Relaxed structures: amorphous Si78B22 oxynitride with 21% N

A learned potential made each cell by melting and quenching, and DFT then relaxed it at 0 K.

A cell of the glass, with its volume free (B8N14O51Si30), relaxed in r2SCAN+rVV10:
103
Lattice="11.1881 0 0 0 11.1881 0 0 0 11.1881" pbc="T T T"
O 1.312 5.006 0.167
Si 8.2 3.796 0.307
O 10.782 9.366 0.271
Si 0.089 10.862 0.718
Si 3.07 8.153 0.816
O 7.5 5.12 0.94
O 6.11 1.071 1.074
Si 7.801 6.689 1.217
O 0.265 2.849 1.251
O 2.797 3.157 1.327
O 3.635 9.624 1.272
N 10.011 0.51 1.462
O 8.843 2.917 1.485
Si 1.409 4.007 1.497
O 1.254 10.712 1.811
O 3.419 0.928 1.883
O 9.287 6.748 1.902
Si 10.198 2.154 1.973
N 2.339 7.465 2.13
O 8.479 9.441 2.13
B 3.305 2.258 2.201
O 6.765 7.444 2.245
Si 2.819 10.649 2.201
O 5.956 10.057 2.499
Si 6.289 0.465 2.559
Si 9.089 10.859 2.625
Si 7.069 8.936 2.814
N 1.193 4.877 2.861
Si 1.335 6.489 2.927
O 7.836 0.627 3.008
O 3.714 2.669 3.442
O 9.567 4.662 3.429
Si 9.703 6.273 3.424
N 10.395 2.124 3.709
O 5.491 1.139 3.777
O 2.891 10.298 3.787
N 11.175 7.007 3.987
O 9.986 10.66 3.967
B 4.406 1.806 4.248
O 7.324 8.975 4.414
Si 9.953 3.564 4.524
O 8.524 6.665 4.478
Si 10.647 0.742 4.74
O 0.992 0.333 5.082
Si 2.032 10.269 5.165
Si 8.217 7.992 5.334
O 11.149 4.162 5.443
O 1.219 8.886 5.4
O 3.983 1.652 5.525
Si 11.157 7.87 5.501
O 8.723 3.283 5.575
O 9.689 8.562 5.738
O 9.905 1.066 6.155
B 1.006 3.836 6.221
N 3.109 10.416 6.494
O 1.841 4.886 6.606
O 7.319 7.673 6.633
O 5.041 8.975 6.667
Si 3.863 0.728 6.838
Si 8.977 2.233 6.789
O 1.091 2.604 6.764
N 0.084 7.054 7.085
B 3.789 9.265 7.126
O 7.635 1.596 7.385
Si 6.444 8.751 7.463
O 7.254 10.16 7.53
O 5.26 0.571 7.606
B 1.54 1.717 7.702
Si 1.24 5.947 7.658
N 2.962 1.594 8.002
O 9.669 3.049 8.028
Si 6.788 0.413 8.066
O 0.639 0.868 8.242
O 3.241 8.54 8.151
O 4.873 3.585 8.296
O 9.315 5.719 8.294
Si 10.03 7.206 8.386
O 0.398 4.716 8.817
B 5.393 4.658 8.829
N 8.892 8.338 8.845
Si 9.894 4.358 8.913
N 2.368 6.18 8.926
O 5.998 8.326 8.943
O 0.404 9.809 9.003
Si 3.781 2.585 9.081
B 0.571 11.145 9.26
N 5.881 5.687 9.391
Si 3.057 7.667 9.521
O 6.834 0.543 9.692
O 2.642 3.536 9.703
O 11.033 7.266 9.699
Si 1.782 4.862 9.863
B 8.21 7.98 9.893
Si 5.821 7.189 10.105
O 4.655 1.9 10.247
Si 0.426 8.691 10.236
O 9.393 4.173 10.426
O 0.603 0.434 10.552
N 2.018 8.408 10.639
Si 6.17 1.595 10.748
O 7.059 2.954 10.713
N 4.27 7.484 10.783
N 7.415 7.489 10.908

A cell of the glass, with its volume free (B9N13O50Si28), relaxed in r2SCAN+rVV10:
100
Lattice="11.2744 0 0 0 11.2744 0 0 0 11.2744" pbc="T T T"
O 0.124 3.453 0.298
N 4.748 3.945 0.381
Si 3.791 7.989 0.35
B 10.015 3.4 0.526
O 4.608 9.389 0.63
Si 6.211 0.816 0.724
N 4.642 1.173 0.731
O 6.994 2.408 0.716
O 6.859 8.404 1.261
O 11.033 10.64 1.293
Si 5.976 3.584 1.509
O 9.17 6.252 1.721
O 7.115 4.691 1.826
O 3.025 7.66 1.757
Si 5.73 9.421 1.833
O 9.71 3.629 1.904
O 9.916 8.592 1.92
B 10.039 10.005 2.14
N 6.351 11.011 2.169
Si 8.666 4.704 2.439
B 9.339 7.54 2.533
O 5.415 2.986 2.893
N 9.308 10.739 3.025
O 4.962 8.881 3.142
Si 3.654 7.856 3.238
B 6.004 0.281 3.344
B 8.988 0.703 3.342
N 8.454 1.865 3.671
O 4.189 6.445 3.82
O 8.93 7.386 3.781
N 8.693 4.719 4.11
O 2.69 8.534 4.356
N 5.489 0.817 4.46
Si 5.521 2.583 4.451
O 6.651 6.458 4.531
Si 8.396 3.12 4.75
Si 8.259 6.257 4.845
Si 5.186 6.56 5.13
O 6.802 3.199 5.169
O 4.287 3.073 5.353
Si 3.389 8.792 5.821
O 4.774 7.952 5.869
O 3.872 10.338 5.919
Si 5.231 11.205 5.951
O 9.225 2.9 6.162
O 4.81 5.475 6.235
O 6.564 10.33 6.157
O 8.667 0.619 6.44
N 8.638 6.469 6.395
O 8.995 9.268 6.432
Si 4.547 3.973 6.69
O 11.112 7.647 6.671
B 9.246 1.761 6.886
Si 9.466 7.751 6.928
Si 8.038 10.462 6.86
O 2.376 8.382 7.005
O 5.017 1.054 7.098
O 3.186 3.875 7.538
O 5.831 3.509 7.573
Si 1.131 7.495 7.603
O 1.611 5.956 7.83
O 0.301 0.041 7.92
O 9.883 1.781 8.145
O 2.847 0.494 8.449
O 7.758 10.579 8.461
Si 4.422 0.865 8.592
B 10.855 1.011 8.606
Si 2.281 4.7 8.587
O 9.319 7.921 8.565
B 6.3 3.824 8.794
Si 1.487 0.036 9.089
O 1.172 3.63 9.134
N 0.724 8.201 9.112
O 5.175 10.836 9.165
O 7.257 2.99 9.379
O 5.86 4.952 9.443
O 4.5 2.192 9.506
Si 6.659 10.35 9.601
Si 10.386 8.261 9.681
O 3.222 5.193 9.831
O 6.557 8.788 9.939
N 0.311 1.107 9.979
B 1.694 8.789 9.983
O 10.136 9.774 10.299
O 2.758 8.08 10.412
N 1.508 10.192 10.36
Si 0.987 2.725 10.476
Si 4.694 5.263 10.532
Si 8.169 3.032 10.702
O 7.677 6.628 10.796
O 10.274 7.067 10.801
O 7.061 11.258 10.898
N 9.094 4.429 10.974
Si 11.26 10.732 11.006
O 2.431 2.405 11.087
Si 4.045 2.395 11.109
Si 6.519 7.663 11.091
O 9.388 2.11 11.188
N 4.996 6.842 11.175
Si 9.097 6.073 11.25

A cell of the glass, with its volume free (B8N12O48Si27), relaxed in r2SCAN+rVV10:
95
Lattice="10.4764 0 0 0 10.4764 0 0 0 10.4764" pbc="T T T"
O 5.96 8.621 0.004
O 2.608 9.098 0.001
O 0.484 2.529 0.208
N 8.081 6.076 0.33
B 8.902 7.282 0.507
O 2.907 4.893 0.719
O 2.421 1.219 1.282
Si 6.716 5.594 1.27
B 2.742 8.981 1.343
O 10.152 4.722 1.362
N 9.963 7.405 1.521
Si 5.61 8.491 1.594
N 9.11 10.181 1.667
O 6.867 1.666 1.92
O 4.651 3.133 1.859
O 6.022 6.925 1.925
O 4.021 8.758 1.856
Si 3.464 4.224 2.041
Si 10.309 8.992 2.227
N 1.596 9.34 2.245
Si 7.673 0.3 2.403
O 6.885 4.395 2.359
Si 10.111 5.936 2.414
O 6.523 9.577 2.449
Si 6.109 2.97 2.537
Si 1.968 0.497 2.688
O 2.291 3.428 2.869
O 4.009 5.429 2.995
O 0.598 0.922 3.443
O 0.933 5.596 3.386
O 10.107 3.236 3.51
O 8.924 5.797 3.544
O 9.761 8.768 3.748
O 3.173 0.742 3.772
O 8.355 0.933 3.769
Si 1.09 4.002 3.759
Si 9.769 1.701 3.977
O 5.919 2.843 4.148
B 3.779 5.975 4.198
O 3.662 7.334 4.372
Si 8.724 5.73 5.148
O 1.214 7.979 5.169
Si 10.138 8.362 5.246
Si 3.633 0.614 5.322
O 3.646 5.129 5.293
B 5.699 2.461 5.415
N 1.347 3.71 5.411
O 7.165 5.434 5.395
Si 2.751 8.057 5.501
N 5.277 1.03 5.648
N 9.724 1.844 5.673
O 9.237 7.129 5.77
O 3.295 9.554 5.774
O 9.421 4.566 6.093
Si 10.378 3.293 6.181
O 9.874 9.623 6.178
O 2.889 1.711 6.287
O 5.819 3.401 6.445
O 5.977 8.916 6.427
Si 9.27 0.537 6.635
B 3.262 5.476 6.578
Si 6.143 0.036 6.708
O 7.685 0.46 6.693
Si 2.347 3.173 6.697
Si 6.398 4.922 6.721
O 2.896 6.861 6.744
O 5.4 6.212 6.983
Si 5.63 7.747 7.531
O 0.856 2.73 7.577
N 2.997 4.474 7.558
O 7.331 4.877 8.033
O 9.968 0.868 8.058
N 1.549 8.562 8.132
O 5.773 0.392 8.313
B 0.705 1.421 8.254
O 4.31 8.261 8.26
Si 2.826 7.583 8.37
O 6.901 7.701 8.51
N 1.736 0.845 9.033
B 6.793 0.498 9.129
O 3.025 6.302 9.292
Si 1.471 9.621 9.376
Si 2.57 4.728 9.512
O 0.898 4.802 9.467
Si 7.647 4.873 9.62
O 2.902 3.059 9.668
O 8.888 3.811 9.692
N 7.875 0.544 9.811
B 7.062 8.205 9.766
N 8.406 8.374 10.239
O 0.081 9.758 10.186
Si 1.979 1.925 10.355
Si 10.338 4.001 10.417
O 6.187 4.707 10.405
Si 8.987 9.959 10.461

A cell of the glass, with its volume free (B8N14O51Si30), relaxed in r2SCAN+rVV10:
103
Lattice="11.1862 0 0 0 11.1862 0 0 0 11.1862" pbc="T T T"
N 7.458 7.74 0.344
N 10.746 1.061 0.375
Si 7.963 9.257 0.401
O 2.357 10.449 0.377
B 0.654 2.257 0.546
O 6.497 2.519 0.618
Si 6.085 6.851 0.576
O 6.282 5.187 0.669
O 2.899 7.891 1.238
O 9.806 9.794 1.296
O 7.11 10.284 1.366
Si 6.729 3.868 1.52
N 3.23 5.04 1.498
Si 2.727 9.454 1.587
B 10.616 1.344 1.815
N 0.487 2.292 1.991
O 8.283 4.131 1.955
Si 3.646 6.676 1.993
O 5.222 7.044 1.996
O 4.096 10.076 2.15
O 1.516 9.465 2.628
B 7.121 10.248 2.733
N 9.843 0.84 2.901
Si 9.648 10.317 2.883
O 6.037 3.484 2.982
O 4.362 1.433 3.063
B 8.785 4.637 3.116
Si 2.74 4.771 3.129
B 0.924 2.784 3.251
O 1.29 4.109 3.343
O 9.059 5.992 3.258
Si 4.595 11.04 3.325
O 8.231 9.73 3.363
O 3.003 6.357 3.5
O 6.169 10.775 3.524
O 11.175 7.508 3.753
Si 4.895 2.745 3.876
O 3.723 3.834 3.995
Si 0.76 8.934 3.952
N 10.792 10.141 4.148
O 9.007 3.779 4.188
Si 10.797 0.689 4.374
N 0.933 1.82 4.397
Si 9.897 6.785 4.427
O 3.803 10.6 4.653
O 1.826 8.825 5.128
O 9.104 7.897 5.281
O 5.099 2.226 5.443
Si 3.29 9.366 5.547
B 1.771 2.15 5.564
O 10.176 5.648 5.557
N 4.299 8.055 5.569
Si 9.175 4.371 5.695
B 5.693 7.723 5.739
O 9.989 0.924 5.774
O 1.853 3.489 5.841
O 6.736 8.581 5.889
N 5.652 6.309 6.153
O 7.701 4.525 6.337
N 2.6 1.298 6.432
O 2.82 5.749 6.633
Si 8.159 8.128 6.565
O 9.977 3.46 6.733
Si 4.075 6.76 6.682
Si 4.197 1.922 6.803
O 0.598 10.72 7.041
Si 2.539 4.239 7.097
O 3.091 9.892 7.057
Si 10.595 0.613 7.238
Si 6.824 5.626 7.154
Si 2.14 11.14 7.413
O 7.901 6.804 7.482
O 8.799 9.191 7.584
N 3.942 3.431 7.652
O 4.795 0.816 7.83
O 0.218 1.843 7.945
Si 10.941 3.367 7.97
O 1.203 4.21 8.121
O 4.138 7.296 8.196
O 9.456 0.358 8.312
O 6.03 5.068 8.448
O 6.96 10.819 8.367
Si 8.447 10.339 8.672
O 2.236 0.049 9.039
Si 4.946 3.972 8.983
Si 5.511 11.102 8.997
O 4.903 9.647 9.339
O 10.397 3.993 9.375
O 5.927 2.813 9.506
Si 4.154 8.2 9.522
O 2.594 8.641 9.749
Si 0.675 4.431 9.994
Si 1.864 10.04 10.084
O 3.943 4.378 10.172
O 0.239 9.927 10.181
N 8.762 10.127 10.335
O 5.68 0.703 10.43
N 1.54 5.719 10.455
B 6.035 2.02 10.614
O 4.925 7.283 10.626
N 1.418 3.162 10.926
Si 10.272 10.675 11.043
Si 2.632 4.63 11.148

A cell of the glass, with its volume free (B8N14O51Si30), relaxed in r2SCAN+rVV10:
103
Lattice="11.3022 0 0 0 11.3022 0 0 0 11.3022" pbc="T T T"
O 1.734 10.84 0.015
O 3.839 3.986 0.317
N 10.708 1.052 1.08
Si 10.167 8.445 1.239
O 11.056 9.774 1.171
Si 0.637 11.106 1.199
O 7.696 3.679 1.284
O 6.384 9.331 1.454
Si 3.881 4.36 1.857
O 11.141 7.423 2.029
O 8.802 8.808 2.011
B 8.647 4.074 2.207
O 2.5 5.152 2.219
O 5.148 5.301 2.311
O 1.481 0.209 2.512
Si 9.889 1.648 2.481
O 9.694 3.251 2.506
O 3.869 2.943 2.635
O 8.393 1.012 2.733
O 8.624 5.309 2.719
Si 7.335 8.899 2.728
O 4.286 7.555 3.178
B 3.953 8.793 3.23
N 3.605 10.015 3.268
Si 5.455 6.434 3.449
N 6.948 7.282 3.361
Si 7.193 0.322 3.551
Si 1.758 4.841 3.635
Si 11.177 7.1 3.63
O 0.322 5.537 3.679
Si 2.469 11.096 3.724
Si 8.339 6.416 3.841
O 10.679 1.413 3.921
B 3.193 2.768 3.871
O 1.842 3.219 3.876
N 7.147 10.073 3.891
O 6.111 1.405 4.044
O 9.615 7.387 4.004
O 3.346 1.161 4.238
O 0.955 8.047 4.419
O 2.695 5.464 4.802
B 10.944 2.247 4.902
O 5.245 5.757 4.921
O 1.489 10.594 4.937
Si 4.81 1.647 5.042
N 4.131 3.189 5.084
O 8.166 5.591 5.249
Si 4.018 4.838 5.52
Si 1.365 9.107 5.603
N 11.093 3.062 5.88
O 10.415 6.225 5.942
B 9.194 5.57 6.12
O 2.875 8.923 6.3
O 5.173 0.802 6.36
B 0.716 3.473 6.853
N 0.244 8.934 6.877
O 3.719 5.115 7.101
N 0.942 4.847 7.298
N 9.235 5.063 7.507
Si 10.821 5.72 7.459
O 11.23 0.326 7.559
O 1.439 2.543 7.579
Si 5.848 1.055 7.839
Si 3.398 8.513 7.799
O 5.922 2.679 7.855
Si 10.834 10.104 7.928
O 7.347 0.463 8.012
O 6.899 5.21 7.965
Si 2.389 5.471 8
O 4.996 8.804 7.968
B 8.149 5.721 8.175
N 2.304 7.21 8.162
O 9.251 10.001 8.23
Si 0.769 8.032 8.317
Si 0.901 1.31 8.432
O 11.035 6.834 8.615
Si 6.27 3.969 8.758
N 2.257 0.457 8.932
O 8.326 6.861 8.926
N 4.815 0.252 8.971
Si 8.142 10.83 9.11
B 3.564 1.014 9.182
O 3.076 9.43 9.177
N 0.473 9.456 9.285
Si 5.189 9.851 9.29
O 4.986 4.587 9.454
O 2.472 4.744 9.457
O 3.656 2.317 9.593
O 0.049 1.626 9.774
N 6.92 9.9 9.839
Si 1.844 10.334 9.773
O 7.229 3.434 9.944
Si 3.687 3.865 10.047
O 9.009 0.417 10.195
Si 8.515 6.927 10.53
O 4.873 9.017 10.696
Si 10.114 1.464 10.789
O 9.539 2.944 10.917
O 8.779 5.395 10.966
Si 8.257 3.88 11.076
O 9.73 7.857 11.081
O 7.123 7.451 11.171
Si 6.424 8.918 11.195
